Relaxed structures: Cu3Al with Co on 4 of 18 Cu sites and Sb on 2 of 6 Al sites

The cell and atoms relaxed within their starting symmetry. The learned potential PET-MAD chose the sites of any additives.

The crystal (Al4Co4Cu14Sb2), relaxed in r2SCAN:
{"group": "P-1", "cell": {"a": 6.132, "b": 6.801, "c": 8.112, "alpha": 80.23, "beta": 87.12, "gamma": 64.76}, "sites": [["Al", "2i", 0.1078, 0.2041, 0.0527], ["Al", "2i", 0.2169, 0.1435, 0.6104], ["Co", "2i", 0.1761, 0.526, 0.4783], ["Co", "2i", 0.2992, 0.4714, 0.0243], ["Cu", "2i", 0.0238, 0.8658, 0.6369], ["Cu", "2i", 0.0423, 0.4714, 0.778], ["Cu", "2i", 0.1241, 0.8253, 0.1937], ["Cu", "2i", 0.2798, 0.8619, 0.8969], ["Cu", "2i", 0.3548, 0.1893, 0.3062], ["Cu", "2i", 0.3826, 0.8205, 0.4442], ["Cu", "2i", 0.4756, 0.1227, 0.8628], ["Sb", "2i", 0.4577, 0.5194, 0.725]]}
